Relaxed structures from a DFT study of these cases, among others:
- the reaction Hf* + 4 F* + 3 CH4(g) → Hf vacancy + HfF(CH3)3(g) + 3 HF(g) at a top Hf atom (originally bonded to 6 F) on HfF4(100)
- the etch reaction HfF4(s) + 3 CH4(g) → HfF(CH3)3(g) + 3 HF(g) of bulk HfF4 (C2/c)
- the reaction Hf* + 4 F* → Hf vacancy + HfF4(g) at a top Hf atom (originally bonded to 6 F) on HfF4(100)
- the reaction Hf(CH3)2* + F* + Al(CH3)3(g) → Hf(CH3)3* + AlF(CH3)2(g) at a top Hf atom (originally bonded to 6 F) on HfF4(100)
- the reaction Hf(CH3)3* + F* → Hf vacancy + HfF(CH3)3(g) at a top Hf atom (originally bonded to 6 F) on HfF4(100)
- the reaction Hf(CH3)2* + F* + CH4(g) → Hf(CH3)3* + HF(g) at a top Hf atom (originally bonded to 6 F) on HfF4(100)
- the reaction Hf* + 4 F* + 3 Al(CH3)3(g) → Hf vacancy + HfF(CH3)3(g) + 3 AlF(CH3)2(g) at a top Hf atom (originally bonded to 6 F) on HfF4(100)
- a top Hf atom (originally bonded to 6 F) carrying 2 CH3 (the surface has 2 F fewer) on HfF4(100)

They can include metastable forms and reference structures, such as a clean host or a free molecule. Learned potentials proposed many of the starting structures, and made any amorphous part.

A slab (C3F125H9Hf32), relaxed in r2SCAN+rVV10 with the first 54 atoms held:
169
Lattice="12.5099 0 0 -3.1301 12.1119 0 0 0 32.5" pbc="T T F"
F 6.862 3.337 6
F -0.847 4.198 6.009
F -0.958 9.393 6
F 3.844 10.254 6.009
F 12.185 1.041 6.611
F 3.534 3.062 6.595
F 4.365 7.097 6.611
F 8.224 9.118 6.595
F 9.27 5.714 6.898
F 1.45 11.769 6.898
F 7.005 0.626 7.086
F -0.815 6.682 7.086
F 9.272 3.13 7.294
F 1.452 9.186 7.294
Hf 7.364 2.529 7.61
Hf 10.753 4.718 7.566
Hf -0.456 8.585 7.61
Hf 2.933 10.774 7.566
F 1.586 2.205 8.095
F 6.276 8.261 8.095
F 4.196 5.037 8.199
F 8.885 11.093 8.199
F 5.468 2.561 8.308
F 10.158 8.617 8.308
F 11.482 2.902 8.389
F 3.661 8.958 8.389
Hf -0.117 1.059 8.47
Hf 3.429 3.119 8.461
Hf 4.573 7.115 8.47
Hf 8.118 9.175 8.461
F 7.421 4.031 8.985
F -0.319 5.206 9.028
F -0.399 10.087 8.985
F 4.371 11.262 9.028
F 1.973 4.347 9.243
F 6.662 10.404 9.243
F 10.512 0.708 9.254
F 3.602 1.217 9.28
F 8.157 1.512 9.276
F 6.129 6.044 9.302
F 2.691 6.764 9.254
F 8.292 7.274 9.28
F 0.337 7.568 9.277
F -1.691 12.1 9.302
F 9.638 5.04 9.384
F 1.818 11.096 9.384
F 0.243 1.979 10.409
F 4.248 3.604 10.396
Hf 7.881 5.522 10.368
Hf 1.084 5.927 10.354
F 4.932 8.034 10.41
F 8.938 9.661 10.396
Hf 0.06 11.578 10.368
Hf 5.774 11.983 10.354
F 7.173 0.267 11.44
F 2.79 5.411 11.411
F -0.68 6.375 11.375
F 0.835 9.963 11.445
F 5.309 10.241 11.436
F -1.545 10.667 11.412
F 7.46 11.449 11.42
F 4.656 0.41 11.521
F 2.282 0.93 11.494
F 9.469 1.517 11.493
F 8.674 3.919 11.462
F 0.606 4.216 11.46
F 6.289 4.609 11.451
F 9.353 6.43 11.5
F 6.975 6.977 11.54
F 1.609 7.56 11.521
Hf 0.918 2.275 12.339
F 2.782 3.091 12.326
Hf 4.372 4.436 12.314
Hf 5.595 8.341 12.338
Hf 9.06 10.481 12.317
F -0.012 0.397 12.365
F 4.697 6.453 12.37
F 7.468 9.128 12.394
F 5.161 2.601 12.738
F 11.424 2.586 12.727
F 3.601 8.626 12.696
F 9.863 8.611 12.708
F 7.561 2.051 13.013
F 2.532 10.807 13.017
Hf 5.95 0.727 13.128
Hf 9.432 2.844 13.113
F 10.309 4.761 13.13
Hf 10.691 6.76 13.08
F -0.26 8.132 13.092
Hf 1.617 8.935 13.126
F -0.148 5.772 13.857
F 8.678 6.62 13.943
F 5.532 9.728 13.912
F -2.153 10.785 13.898
F 9.675 0.937 14
F 1.705 1.191 13.957
F 0.932 3.579 13.959
F 8.037 4.154 13.988
F 5.653 4.836 14.015
F 3.17 4.866 13.984
F 1.947 7.063 14.026
F 0.25 10.274 13.955
F 7.837 10.953 13.991
F 4.116 0.502 14.09
F 6.254 7.304 14.107
F 4.344 11.873 14.121
F 6.112 1.741 14.974
F 10.081 3.166 15.041
Hf 7.223 5.699 15.012
F -1.727 7.413 15.005
F 2.327 9.306 15.048
Hf 1.453 5.293 15.114
Hf 6.094 11.318 15.135
Hf -0.714 11.704 15.078
F 0.622 0.066 15.996
F 6.949 9.618 16.007
F -0.23 4.438 16.104
F 8.95 5.304 16.107
F 0.479 6.851 16.132
F -1.201 9.915 16.094
F 8.339 0.849 16.205
F 2.189 3.677 16.194
F 0.936 11.187 16.242
F 6.648 4.153 16.263
F 4.526 10.471 16.282
F 2.832 1.147 16.355
F 2.825 6.064 16.397
F 7.451 12.003 16.492
F 6.994 6.983 16.596
F 9.414 8.362 16.825
Hf 6.856 2.1 16.919
F 6.081 0.181 17.043
Hf 10.451 4.089 16.978
Hf -1.008 8.054 16.962
Hf 2.566 10.203 17.012
F 11.306 2.214 17.061
F 4.826 2.635 17.084
F 8.668 3.056 17.261
F 0.859 8.958 17.324
F 10.868 6.126 17.368
F 3.399 8.369 17.381
Hf 2.933 2.539 17.849
Hf 7.587 8.664 17.791
Hf 12.131 0.41 17.867
F 0.988 2.079 18.142
F 8.376 10.467 18.219
H 0.711 5.166 18.402
H 5.67 5.381 18.424
F 5.866 9.086 18.47
F -1.89 11.706 18.471
F 3.145 4.312 18.594
Hf 3.171 6.646 18.559
F 6.764 2.064 18.787
F 10.583 4.012 18.84
F -1.31 8.432 18.77
F 2.505 10.496 18.852
C 1.133 5.908 19.092
C 5.143 5.907 19.234
H 0.404 6.718 19.215
F 8.198 7.56 19.183
F 3.519 1.498 19.289
F 11.182 0.79 19.441
H 5.782 6.725 19.578
H 5.07 5.191 20.059
H 1.174 5.414 20.071
C 2.981 7.939 20.293
H 2.051 8.504 20.391
H 3.814 8.647 20.368
H 3.047 7.267 21.161

A slab (C3F125H9Hf32), relaxed in r2SCAN+rVV10 with the first 54 atoms held:
169
Lattice="12.5099 0 0 -3.1301 12.1119 0 0 0 32.5" pbc="T T F"
F 6.862 3.337 6
F -0.847 4.198 6.009
F -0.958 9.393 6
F 3.844 10.254 6.009
F 12.185 1.041 6.611
F 3.534 3.062 6.595
F 4.365 7.097 6.611
F 8.224 9.118 6.595
F 9.27 5.714 6.898
F 1.45 11.769 6.898
F 7.005 0.626 7.086
F -0.815 6.682 7.086
F 9.272 3.13 7.294
F 1.452 9.186 7.294
Hf 7.364 2.529 7.61
Hf 10.753 4.718 7.566
Hf -0.456 8.585 7.61
Hf 2.933 10.774 7.566
F 1.586 2.205 8.095
F 6.276 8.261 8.095
F 4.196 5.037 8.199
F 8.885 11.093 8.199
F 5.468 2.561 8.308
F 10.158 8.617 8.308
F 11.482 2.902 8.389
F 3.661 8.958 8.389
Hf -0.117 1.059 8.47
Hf 3.429 3.119 8.461
Hf 4.573 7.115 8.47
Hf 8.118 9.175 8.461
F 7.421 4.031 8.985
F -0.319 5.206 9.028
F -0.399 10.087 8.985
F 4.371 11.262 9.028
F 1.973 4.347 9.243
F 6.662 10.404 9.243
F 10.512 0.708 9.254
F 3.602 1.217 9.28
F 8.157 1.512 9.276
F 6.129 6.044 9.302
F 2.691 6.764 9.254
F 8.292 7.274 9.28
F 0.337 7.568 9.277
F -1.691 12.1 9.302
F 9.638 5.04 9.384
F 1.818 11.096 9.384
F 0.243 1.979 10.409
F 4.248 3.604 10.396
Hf 7.881 5.522 10.368
Hf 1.084 5.927 10.354
F 4.932 8.034 10.41
F 8.938 9.661 10.396
Hf 0.06 11.578 10.368
Hf 5.774 11.983 10.354
F 7.173 0.268 11.441
F 2.79 5.411 11.411
F -0.68 6.375 11.373
F 0.834 9.963 11.445
F 5.308 10.241 11.436
F -1.545 10.667 11.412
F 7.459 11.449 11.421
F 4.656 0.411 11.52
F 2.282 0.929 11.494
F 9.468 1.517 11.493
F 8.675 3.919 11.462
F 0.606 4.216 11.461
F 6.29 4.609 11.451
F 9.353 6.429 11.501
F 6.975 6.976 11.54
F 1.609 7.56 11.521
Hf 0.919 2.275 12.339
F 2.782 3.091 12.325
Hf 4.372 4.436 12.314
Hf 5.595 8.341 12.337
Hf 9.06 10.481 12.317
F -0.013 0.397 12.365
F 4.697 6.453 12.369
F 7.468 9.128 12.394
F 5.162 2.601 12.738
F 11.424 2.586 12.727
F 3.601 8.625 12.697
F 9.862 8.611 12.708
F 7.561 2.05 13.017
F 2.532 10.807 13.015
Hf 5.949 0.726 13.129
Hf 9.432 2.844 13.113
F 10.309 4.762 13.133
Hf 10.692 6.76 13.079
F -0.26 8.133 13.09
Hf 1.617 8.936 13.126
F -0.145 5.773 13.853
F 8.678 6.623 13.944
F 5.532 9.728 13.912
F -2.152 10.785 13.897
F 9.675 0.934 13.998
F 1.705 1.19 13.957
F 0.932 3.578 13.959
F 8.036 4.157 13.983
F 5.652 4.837 14.016
F 3.169 4.866 13.983
F 1.947 7.066 14.027
F 0.25 10.272 13.958
F 7.838 10.952 13.992
F 4.115 0.501 14.089
F 6.253 7.305 14.106
F 4.343 11.872 14.122
F 6.109 1.738 14.976
F 10.075 3.163 15.041
Hf 7.223 5.699 15.01
F -1.725 7.412 15.004
F 2.329 9.308 15.049
Hf 1.453 5.293 15.114
Hf 6.094 11.319 15.134
Hf -0.714 11.704 15.079
F 0.621 0.066 15.995
F 6.95 9.618 16.007
F -0.234 4.438 16.1
F 8.949 5.303 16.106
F 0.479 6.849 16.133
F -1.202 9.916 16.094
F 8.338 0.851 16.204
F 2.186 3.678 16.197
F 0.936 11.189 16.244
F 6.65 4.149 16.26
F 4.527 10.471 16.284
F 2.831 1.15 16.353
F 2.828 6.064 16.394
F 7.449 12.003 16.492
F 6.994 6.982 16.595
F 9.414 8.361 16.822
Hf 6.856 2.101 16.92
F 6.082 0.18 17.047
Hf 10.45 4.089 16.979
Hf -1.008 8.054 16.962
Hf 2.567 10.203 17.013
F 11.306 2.214 17.06
F 4.825 2.636 17.085
F 8.668 3.056 17.266
F 0.859 8.957 17.321
F 10.867 6.127 17.367
F 3.4 8.368 17.381
Hf 2.932 2.539 17.85
Hf 7.588 8.664 17.79
Hf 12.131 0.41 17.866
F 0.987 2.078 18.143
F 8.377 10.467 18.217
H 0.71 5.182 18.394
H 5.663 5.356 18.396
F 5.867 9.084 18.47
F -1.89 11.706 18.469
F 3.137 4.31 18.6
Hf 3.178 6.645 18.557
F 6.763 2.065 18.788
F 10.588 4.013 18.84
F -1.314 8.435 18.768
F 2.503 10.489 18.853
C 1.134 5.92 19.086
C 5.153 5.892 19.21
H 0.414 6.739 19.202
F 8.202 7.562 19.183
F 3.519 1.494 19.288
F 11.183 0.789 19.441
H 5.804 6.708 19.538
H 5.087 5.184 20.042
H 1.161 5.428 20.066
C 3.007 7.929 20.299
H 2.081 8.499 20.405
H 3.845 8.631 20.374
H 3.072 7.25 21.161

A slab (C3F125H9Hf32), relaxed in r2SCAN+rVV10 with the first 54 atoms held:
169
Lattice="12.5099 0 0 -3.1301 12.1119 0 0 0 32.5" pbc="T T F"
F 6.862 3.337 6
F -0.847 4.198 6.009
F -0.958 9.393 6
F 3.844 10.254 6.009
F 12.185 1.041 6.611
F 3.534 3.062 6.595
F 4.365 7.097 6.611
F 8.224 9.118 6.595
F 9.27 5.714 6.898
F 1.45 11.769 6.898
F 7.005 0.626 7.086
F -0.815 6.682 7.086
F 9.272 3.13 7.294
F 1.452 9.186 7.294
Hf 7.364 2.529 7.61
Hf 10.753 4.718 7.566
Hf -0.456 8.585 7.61
Hf 2.933 10.774 7.566
F 1.586 2.205 8.095
F 6.276 8.261 8.095
F 4.196 5.037 8.199
F 8.885 11.093 8.199
F 5.468 2.561 8.308
F 10.158 8.617 8.308
F 11.482 2.902 8.389
F 3.661 8.958 8.389
Hf -0.117 1.059 8.47
Hf 3.429 3.119 8.461
Hf 4.573 7.115 8.47
Hf 8.118 9.175 8.461
F 7.421 4.031 8.985
F -0.319 5.206 9.028
F -0.399 10.087 8.985
F 4.371 11.262 9.028
F 1.973 4.347 9.243
F 6.662 10.404 9.243
F 10.512 0.708 9.254
F 3.602 1.217 9.28
F 8.157 1.512 9.276
F 6.129 6.044 9.302
F 2.691 6.764 9.254
F 8.292 7.274 9.28
F 0.337 7.568 9.277
F -1.691 12.1 9.302
F 9.638 5.04 9.384
F 1.818 11.096 9.384
F 0.243 1.979 10.409
F 4.248 3.604 10.396
Hf 7.881 5.522 10.368
Hf 1.084 5.927 10.354
F 4.932 8.034 10.41
F 8.938 9.661 10.396
Hf 0.06 11.578 10.368
Hf 5.774 11.983 10.354
F 7.162 0.303 11.432
F 8.648 3.899 11.444
F 6.282 4.607 11.417
F 2.779 5.404 11.425
F -0.654 6.357 11.431
F 0.861 9.958 11.428
F -1.529 10.651 11.412
F 7.469 11.459 11.42
F 4.665 0.382 11.516
F 2.284 0.919 11.512
F 9.432 1.506 11.525
F 0.608 4.203 11.453
F 9.34 6.448 11.518
F 6.97 6.982 11.513
F 1.636 7.575 11.49
F 5.304 10.257 11.459
Hf 0.911 2.273 12.328
F 2.778 3.082 12.34
Hf 4.388 4.426 12.316
Hf 5.609 8.327 12.341
Hf 9.076 10.48 12.305
F 0.004 0.387 12.357
F 4.689 6.45 12.372
F 7.478 9.139 12.36
F 5.175 2.573 12.733
F 11.418 2.564 12.714
F 3.613 8.63 12.726
F 9.866 8.626 12.717
F 10.342 4.752 13.018
Hf 5.965 0.711 13.129
F 7.553 2.066 13.118
Hf 9.42 2.886 13.119
Hf 10.643 6.769 13.132
F -0.251 8.102 13.088
Hf 1.609 8.917 13.093
F 2.528 10.806 13.082
F 0.881 3.617 13.935
F 5.685 4.775 13.938
F 0.24 10.283 13.888
F -2.14 10.806 13.916
F 4.04 0.56 13.996
F 9.734 0.99 14.045
F 1.655 1.238 14.005
F 8.072 4.225 13.985
F 3.179 4.832 13.993
F -0.275 5.772 14.03
F 1.908 6.974 13.964
F 6.347 7.288 14.031
F 5.609 9.676 13.952
F 7.868 10.935 13.994
F 4.464 11.844 14
F 8.76 6.588 14.064
F 10.159 3.256 15.018
F -1.69 7.589 15.031
F 2.272 9.203 15.019
Hf -0.661 11.729 15.042
F 6.083 1.479 15.066
Hf 1.44 5.252 15.072
Hf 7.123 5.694 15.138
Hf 6.151 11.328 15.096
F 0.701 0.068 16.052
F 2.235 3.575 16.107
F -0.994 9.999 16.129
F 1.145 11.231 16.068
F 8.36 0.751 16.217
F 6.733 3.874 16.155
F -0.12 4.443 16.24
F 8.851 5.175 16.24
F 5.447 6.091 16.207
F 0.596 6.868 16.181
F 6.943 9.727 16.183
F 4.528 10.446 16.18
F 2.853 5.914 16.388
F 7.539 12.071 16.431
F 2.911 1.053 16.481
F 7.613 7.247 16.492
Hf 2.641 10.137 16.944
Hf 6.922 1.999 16.978
F 11.368 2.261 17.027
Hf 10.463 4.107 16.97
Hf -0.873 8.086 16.956
F 9.676 8.71 17.008
F 3.438 8.243 17.061
F 4.868 2.568 17.157
F 10.863 6.167 17.211
F 6.155 0.092 17.272
F 8.775 2.909 17.313
F 0.94 9.036 17.373
H 5.551 7.911 17.552
Hf 2.956 2.578 17.813
Hf 12.128 0.476 17.867
Hf 7.796 8.753 17.871
F 1.035 2.097 18.136
Hf 3.989 6.424 18.063
F 3.092 4.482 18.433
F 8.183 10.641 18.392
C 5.706 8.325 18.556
F -1.969 11.69 18.56
H 6.696 5.618 18.714
F 10.644 4.109 18.834
F -0.975 8.103 18.829
H 5.01 9.126 18.778
F 2.894 10.163 18.813
F 6.835 2.076 18.85
H 5.614 4.244 18.877
C 5.681 5.328 19.006
F 8.523 7.775 19.303
F 11.201 0.994 19.42
F 3.467 1.799 19.439
H 5.835 7.606 19.362
H 1.662 6.869 19.451
C 2.72 6.998 19.724
H 5.627 5.484 20.094
H 2.831 8.035 20.051
H 2.894 6.346 20.587

A slab (C3F125H9Hf32), relaxed in r2SCAN+rVV10 with the first 54 atoms held:
169
Lattice="12.5099 0 0 -3.1301 12.1119 0 0 0 32.5" pbc="T T F"
F 6.862 3.337 6
F -0.847 4.198 6.009
F -0.958 9.393 6
F 3.844 10.254 6.009
F 12.185 1.041 6.611
F 3.534 3.062 6.595
F 4.365 7.097 6.611
F 8.224 9.118 6.595
F 9.27 5.714 6.898
F 1.45 11.769 6.898
F 7.005 0.626 7.086
F -0.815 6.682 7.086
F 9.272 3.13 7.294
F 1.452 9.186 7.294
Hf 7.364 2.529 7.61
Hf 10.753 4.718 7.566
Hf -0.456 8.585 7.61
Hf 2.933 10.774 7.566
F 1.586 2.205 8.095
F 6.276 8.261 8.095
F 4.196 5.037 8.199
F 8.885 11.093 8.199
F 5.468 2.561 8.308
F 10.158 8.617 8.308
F 11.482 2.902 8.389
F 3.661 8.958 8.389
Hf -0.117 1.059 8.47
Hf 3.429 3.119 8.461
Hf 4.573 7.115 8.47
Hf 8.118 9.175 8.461
F 7.421 4.031 8.985
F -0.319 5.206 9.028
F -0.399 10.087 8.985
F 4.371 11.262 9.028
F 1.973 4.347 9.243
F 6.662 10.404 9.243
F 10.512 0.708 9.254
F 3.602 1.217 9.28
F 8.157 1.512 9.276
F 6.129 6.044 9.302
F 2.691 6.764 9.254
F 8.292 7.274 9.28
F 0.337 7.568 9.277
F -1.691 12.1 9.302
F 9.638 5.04 9.384
F 1.818 11.096 9.384
F 0.243 1.979 10.409
F 4.248 3.604 10.396
Hf 7.881 5.522 10.368
Hf 1.084 5.927 10.354
F 4.932 8.034 10.41
F 8.938 9.661 10.396
Hf 0.06 11.578 10.368
Hf 5.774 11.983 10.354
F 7.17 0.344 11.433
F 8.669 3.876 11.395
F 6.282 4.595 11.401
F 2.77 5.391 11.434
F -0.662 6.349 11.403
F -1.517 10.656 11.409
F 7.454 11.446 11.421
F 4.681 0.367 11.494
F 2.299 0.95 11.489
F 9.431 1.506 11.538
F 0.616 4.202 11.49
F 9.327 6.444 11.54
F 6.967 6.979 11.504
F 1.651 7.557 11.522
F 0.861 9.962 11.461
F 5.287 10.258 11.454
F 0.003 0.379 12.292
Hf 0.911 2.262 12.327
Hf 4.389 4.42 12.313
Hf 5.614 8.323 12.341
Hf 9.082 10.481 12.302
F 2.781 3.094 12.407
F 4.684 6.442 12.354
F 7.486 9.131 12.355
F 5.172 2.546 12.717
F 9.881 8.634 12.715
F 11.44 2.56 12.771
F 3.616 8.611 12.757
F 10.391 4.75 12.996
F -0.241 8.102 13.029
Hf 5.964 0.701 13.129
Hf 9.411 2.906 13.107
Hf 10.646 6.78 13.126
Hf 1.616 8.925 13.114
F 2.538 10.794 13.083
F 7.544 2.093 13.224
F 8.092 4.368 13.794
F 3.999 0.484 13.911
F 5.66 4.722 13.889
F 5.627 9.668 13.937
F -2.105 10.809 13.904
F 4.513 11.838 13.92
F 9.765 1.007 14.032
F 1.599 1.195 13.958
F 0.934 3.575 14.029
F -0.235 5.773 13.977
F 6.357 7.245 14.004
F 0.273 10.201 14.024
F 7.894 10.956 13.968
F 3.153 4.899 14.051
F 8.869 6.649 14.148
F 1.902 7.034 14.085
F 10.027 3.277 15.036
F -1.534 7.609 15.043
F 6.013 1.272 15.112
Hf 1.392 5.253 15.063
Hf 7.103 5.643 15.122
F 2.352 9.261 15.065
Hf 6.164 11.356 15.061
Hf -0.656 11.745 15.075
F 6.903 3.645 15.868
F 0.732 0.054 16.083
F -0.204 4.405 16.148
F 6.973 9.746 16.085
F 4.522 10.481 16.137
F 8.354 0.758 16.19
F 2.884 1.345 16.157
F 5.529 5.767 16.204
F -1.03 9.997 16.198
F 1.105 11.307 16.185
F 8.791 5.183 16.312
F 0.737 6.773 16.324
F 7.482 7.253 16.449
F 7.548 12.094 16.404
F 2.379 4.189 16.483
Hf 2.669 10.153 16.943
Hf 6.906 1.972 16.996
Hf 10.417 4.098 17.003
Hf -0.85 8.08 16.99
F 9.624 8.607 17.047
F 11.334 2.274 17.058
F 4.92 2.703 17.105
F 10.89 6.168 17.206
F 3.505 8.289 17.201
F 6.199 0.045 17.404
F 8.758 2.887 17.396
F 0.966 9.042 17.366
Hf 7.713 8.736 17.782
Hf 12.131 0.472 17.875
Hf 3.039 2.547 17.884
F 1.078 2.054 18.028
F 8.197 10.608 18.305
F 5.814 8.858 18.365
H 5.451 5.514 18.554
F -2.008 11.671 18.617
H 1.718 6.252 18.656
F -1.044 8.198 18.846
F 3.063 10.012 18.845
F 3.624 1.095 18.914
F 6.768 2.172 18.856
F 10.625 4.151 18.86
F 3.054 3.922 19.166
Hf 4.007 7.793 19.275
F 8.216 7.755 19.302
F 11.178 0.966 19.419
C 5.325 6.07 19.491
C 2.046 6.856 19.51
H 1.269 7.601 19.718
H 6.32 6.322 19.874
H 4.867 5.381 20.209
H 2.075 6.177 20.371
C 4.246 8.696 21.235
H 5.251 9.111 21.376
H 3.525 9.483 21.472
H 4.129 7.896 21.978
